Relaxed crystal structures

BeSnSb2 (I-42d), relaxed in HSE06+D3:
{"group": "I-42d", "cell": {"a": 5.955, "c": 11.963}, "sites": [["Be", "4a", 0, 0, 0], ["Sn", "4b", 0, 0, 0.5], ["Sb", "8d", 0.1961, 0.25, 0.125]]}
